Relaxed surfaces of Nd2MgIr2 (P4/mbm)

Miller indices refer to the conventional cell with roughly a = 7.6 Å, c = 3.9 Å. A slab's termination, or an adsorbate's site, needn't be the most stable one. Unless it was free, the lattice is the bulk crystal's, which may come from another functional.

A (211) slab (20 Ir, 10 Mg and 20 Nd atoms), relaxed in r2SCAN with the first 17 atoms held:
50
Lattice="8.5454 0 0 -3.7614 10.3485 0 0 0 27.5775" pbc="T T F"
Nd -0.622 5.369 11.607
Mg -0.429 8.808 11.633
Nd 3.525 1.899 11.659
Ir 5.79 0.075 11.907
Ir 0.577 2.593 11.972
Nd 2.71 7.46 12.072
Mg 4.784 4.845 12.924
Nd 6.858 2.23 13.776
Ir 0.446 7.097 13.876
Ir 3.778 9.615 13.941
Mg 1.452 0.882 14.215
Nd 1.645 4.321 14.241
Nd -2.503 7.791 14.188
Ir 3.909 2.498 14.489
Ir -1.304 5.015 14.554
Nd 0.83 9.883 14.654
Mg 2.903 7.267 15.506
Mg 4.843 10.169 8.015
Nd -1.837 7.698 8.787
Ir -0.976 4.965 8.932
Ir 4.032 2.25 8.993
Nd 1.236 3.027 9.101
Mg 1.447 6.409 9.14
Nd 1.573 9.938 9.136
Ir 3.764 8.015 9.298
Ir 2.438 0.081 9.386
Nd 4.573 5.036 9.393
Mg 6.629 2.465 10.235
Ir 2.378 4.682 11.222
Nd -3.583 10.13 11.192
Ir 5.578 7.106 11.395
Nd 4.98 4.655 16.301
Ir 5.512 1.651 16.605
Ir -1.357 9.528 16.636
Nd 4.15 10.226 16.7
Mg -0.468 3.363 16.785
Nd -0.243 6.755 16.828
Ir 2.077 4.996 17.03
Nd 2.669 2.026 17.331
Ir 5.379 7.458 17.303
Mg 1.074 9.638 18.132
Ir 0.167 1.777 18.824
Ir 4.037 4.372 18.942
Nd 3.098 7.133 19.062
Nd 5.951 2.262 19.342
Mg 6.326 5.751 19.329
Nd -2.117 9.145 19.371
Ir 3.601 9.914 19.379
Ir 0.173 7.031 19.52
Nd 1.132 4.256 19.734

A (201) slab (16 Ir, 8 Mg and 16 Nd atoms), relaxed in r2SCAN with the first 20 atoms held:
40
Lattice="7.5467 0 0 0 11.0109 0 0 0 25.2062" pbc="T T F"
Ir 6.556 1.012 10.508
Ir 4.764 6.518 10.508
Nd 5.057 3.499 10.79
Nd 6.263 9.005 10.79
Mg 3.773 0.333 11.229
Mg 0 5.838 11.229
Nd 1.283 2.672 11.669
Nd 2.49 8.178 11.669
Ir 2.782 5.159 11.951
Ir 0.991 10.665 11.951
Ir 6.556 3.931 13.255
Ir 4.764 9.437 13.255
Nd 6.263 0.913 13.538
Nd 5.057 6.418 13.538
Mg 3.773 3.252 13.977
Mg 0 8.758 13.977
Nd 2.49 0.086 14.416
Nd 1.283 5.591 14.416
Ir 0.991 2.573 14.699
Ir 2.782 8.078 14.699
Nd 4.925 0.954 8.083
Ir 5.142 3.875 8.081
Nd 6.395 6.459 8.083
Ir 6.179 9.381 8.081
Mg 0.035 2.986 8.61
Mg 3.738 8.491 8.61
Nd 2.68 5.29 8.926
Nd 1.094 10.796 8.926
Ir 2.681 2.235 9.234
Ir 1.093 7.741 9.234
Ir 4.866 1.35 15.972
Ir 6.454 6.855 15.972
Nd 6.453 3.8 16.28
Nd 4.867 9.306 16.28
Mg 7.511 0.599 16.596
Mg 3.809 6.105 16.596
Nd 2.622 2.632 17.123
Ir 1.368 5.215 17.125
Nd 1.152 8.137 17.123
Ir 2.405 10.721 17.125

A (211) slab (40 Ir, 20 Mg and 40 Nd atoms), relaxed in r2SCAN:
100
Lattice="11.0109 0 0 -5.1724 16.0627 0 0 0 28.4294" pbc="T T F"
Mg 5.578 15.995 7.981
Nd 0.013 7.198 8.729
Nd 2.627 15.138 8.759
Ir 8.158 7.166 8.887
Ir -0.204 15.283 8.929
Nd 0.688 3.054 9.099
Ir 3.686 3.451 9.084
Mg 8.508 4.47 9.088
Nd 5.354 5.824 9.096
Nd 3.518 11.129 9.083
Ir 6.486 11.47 9.052
Mg 0.284 12.559 9.15
Nd -2.808 13.847 9.072
Ir 9.144 1.733 9.282
Nd 6.108 2.006 9.385
Nd -2.08 10.016 9.367
Ir 4.976 13.663 9.376
Ir 0.865 9.964 9.525
Ir 2.055 5.481 9.652
Mg 2.983 0.94 10.271
Mg 5.901 9.025 10.303
Nd 2.61 7.917 11.07
Ir 6.548 4.207 11.161
Ir -1.606 12.238 11.206
Nd 5.551 15.918 11.151
Ir 7.722 0.32 11.386
Ir -0.466 8.483 11.448
Nd 8.196 6.761 11.586
Mg 3.247 13.442 11.608
Nd 0.078 14.803 11.616
Mg 0.312 5.396 11.668
Nd 6.373 12.107 11.716
Nd 3.549 4.067 11.774
Ir 5.209 6.747 11.777
Ir 3.957 10.459 11.793
Ir 1.049 2.471 11.854
Ir -2.894 14.641 11.874
Nd 9.036 2.925 12.065
Nd 0.944 10.993 12.162
Mg 5.882 1.865 12.876
Mg -2.271 9.945 12.937
Nd 2.702 0.847 13.793
Nd 5.618 8.86 13.778
Ir 2.623 9.085 13.83
Ir -0.313 1.168 13.874
Ir -1.536 5.199 13.866
Ir 1.377 13.234 13.918
Nd 6.426 5.017 14.194
Mg 3.252 6.366 14.215
Nd 0.078 7.715 14.236
Nd -1.692 13.052 14.224
Mg 6.171 14.397 14.215
Nd 3.024 15.743 14.205
Ir -0.045 15.56 14.511
Ir 3.882 3.647 14.6
Ir 8.04 7.533 14.564
Ir 6.817 11.564 14.555
Nd 3.803 11.884 14.636
Nd 0.887 3.871 14.651
Mg 8.776 2.787 15.492
Mg 0.622 10.866 15.553
Nd 5.561 1.739 16.267
Nd -2.531 9.807 16.364
Ir 2.548 2.273 16.636
Ir 5.455 10.261 16.576
Ir 4.226 14.153 16.555
Nd 0.132 0.625 16.713
Ir 1.295 5.985 16.652
Nd 2.956 8.665 16.655
Nd -1.691 5.971 16.843
Mg 6.192 7.335 16.762
Nd 1.254 13.991 16.814
Mg -1.915 15.353 16.822
Ir 6.97 4.249 16.981
Ir -1.218 12.411 17.043
Ir 8.11 0.493 17.223
Ir -0.043 8.524 17.269
Nd 6.791 12.876 17.278
Nd 3.894 4.815 17.36
Mg 0.603 3.707 18.127
Mg 3.521 11.792 18.158
Ir 4.449 7.251 18.777
Ir 5.639 2.768 18.904
Nd 0.397 10.726 19.044
Nd 8.585 2.715 19.062
Ir -2.64 10.999 19.147
Ir -3.644 15.131 19.053
Mg 6.22 0.172 19.279
Nd 2.986 1.603 19.347
Nd 1.15 6.908 19.334
Mg -2.004 8.261 19.342
Ir 2.819 9.28 19.345
Nd 5.816 9.678 19.33
Ir 0.018 1.262 19.377
Nd 4.14 14.947 19.358
Ir -1.653 5.565 19.542
Ir 1.536 13.511 19.5
Nd 6.491 5.533 19.701
Nd -1.295 13.656 19.67
Mg 6.765 12.799 20.448

A (301) slab (40 Ir, 20 Mg and 40 Nd atoms), relaxed in r2SCAN:
100
Lattice="14.1985 0 0 0 15.0934 0 0 0 26.1741" pbc="T T F"
Nd 9.926 8.917 7.822
Nd 9.944 1.271 7.89
Mg 12.273 11.92 7.975
Ir 7.504 2.547 8.333
Ir 7.45 10.06 8.401
Nd 4.652 2.611 8.759
Ir 11.331 6.818 8.834
Nd 4.597 10.136 8.809
Nd 9.123 12.458 8.836
Nd 9.292 4.854 8.852
Ir 11.346 14.246 8.924
Mg 6.868 7.517 9.009
Mg 6.819 15.089 8.968
Ir 2.174 1.388 9.318
Ir 2.105 8.864 9.41
Nd 13.453 1.047 9.699
Ir 6.304 4.812 9.701
Ir 6.181 12.371 9.729
Nd 3.789 6.463 9.84
Nd 13.39 8.705 9.77
Nd 3.705 14.012 9.768
Ir 11 10.44 9.857
Mg 1.423 3.85 9.976
Mg 1.293 11.35 10
Ir 10.826 2.555 10.15
Ir 0.976 6.513 10.719
Nd 12.572 5.022 10.763
Ir 0.925 14.066 10.83
Ir 5.288 0.969 11.026
Mg 10.124 7.526 11.001
Nd 7.824 2.471 11.068
Ir 5.3 8.566 11.075
Nd 7.832 10.073 11.113
Nd 12.6 12.618 11.062
Mg 10.108 15.064 11.081
Ir 9.683 4.713 11.699
Ir 9.691 12.326 11.693
Mg 4.774 3.84 11.891
Mg 4.739 11.404 11.932
Nd 2.393 1.347 12.044
Ir 14.056 2.834 12.047
Nd 7.163 6.226 12.055
Nd 2.371 8.883 12.128
Nd 7.15 13.782 12.066
Ir 14.005 10.261 12.302
Ir 4.237 14.125 12.717
Ir 4.227 6.624 12.796
Mg 13.583 0 13.087
Nd 11.271 2.481 13.052
Nd 1.77 5.082 13.102
Mg 13.583 7.547 13.087
Nd 11.197 10.011 13.072
Nd 1.696 12.613 13.122
Ir 8.74 8.47 13.379
Ir 8.731 0.968 13.457
Ir 13.161 4.832 13.872
Nd 10.597 6.211 14.046
Nd 5.817 1.311 14.109
Nd 5.804 8.868 14.119
Ir 13.11 12.26 14.127
Nd 10.575 13.746 14.13
Mg 8.229 3.69 14.242
Mg 8.194 11.254 14.283
Ir 3.277 2.768 14.481
Ir 3.285 10.381 14.475
Mg 2.86 0.03 15.093
Nd 0.367 2.475 15.112
Nd 5.135 5.021 15.061
Ir 7.668 6.527 15.099
Nd 5.143 12.623 15.106
Ir 7.68 14.125 15.148
Mg 2.843 7.567 15.173
Ir 12.043 1.028 15.344
Nd 0.395 10.072 15.411
Ir 11.991 8.581 15.455
Ir 2.142 12.538 16.024
Mg 11.675 3.744 16.174
Mg 11.544 11.243 16.198
Ir 1.967 4.654 16.317
Nd 9.178 8.63 16.334
Nd 9.263 1.082 16.406
Ir 6.787 2.722 16.445
Nd 13.776 6.388 16.404
Ir 6.663 10.281 16.473
Nd 13.713 14.046 16.475
Ir 10.863 6.229 16.764
Ir 10.793 13.705 16.856
Mg 6.149 0.004 17.206
Ir 1.621 0.847 17.25
Mg 6.1 7.576 17.165
Nd 3.844 2.635 17.338
Ir 1.637 8.275 17.341
Nd 3.675 10.239 17.322
Nd 8.371 4.958 17.365
Nd 8.316 12.483 17.415
Ir 5.517 5.034 17.773
Ir 5.463 12.546 17.841
Mg 0.695 3.174 18.199
Nd 3.023 13.823 18.284
Nd 3.041 6.176 18.352

A (101) slab (12 Ir, 6 Mg and 12 Nd atoms), relaxed in r2SCAN with the first 12 atoms held:
30
Lattice="7.5467 0 0 0 8.5454 0 0 0 26.004" pbc="T T F"
Nd 2.49 3.954 11.163
Ir 6.556 7.969 11.3
Mg 3.773 7.094 11.765
Ir 0.991 6.219 12.23
Nd 5.057 1.688 12.367
Nd 1.283 0.622 12.933
Ir 4.764 4.637 13.071
Mg 0 3.761 13.535
Ir 2.782 2.886 14
Nd 6.263 6.901 14.138
Nd 2.49 5.835 14.704
Ir 6.556 1.304 14.841
Ir 6.351 5.692 8.141
Mg 3.835 4.55 8.186
Ir 1.027 4.414 8.755
Nd 5.131 8.142 8.849
Nd 1.188 7.11 9.363
Ir 4.707 2.429 9.676
Mg 0.063 1.877 9.848
Ir 2.794 0.854 10.42
Nd 6.26 4.88 10.666
Mg 3.796 0.335 15.323
Nd 4.949 3.512 15.846
Ir 1.131 8.008 16.066
Nd 1.331 2.344 16.309
Ir 4.928 6.43 16.62
Mg 0.038 5.605 17.044
Ir 2.551 4.665 17.255
Nd 6.35 0.076 17.419
Nd 2.789 7.185 18.177
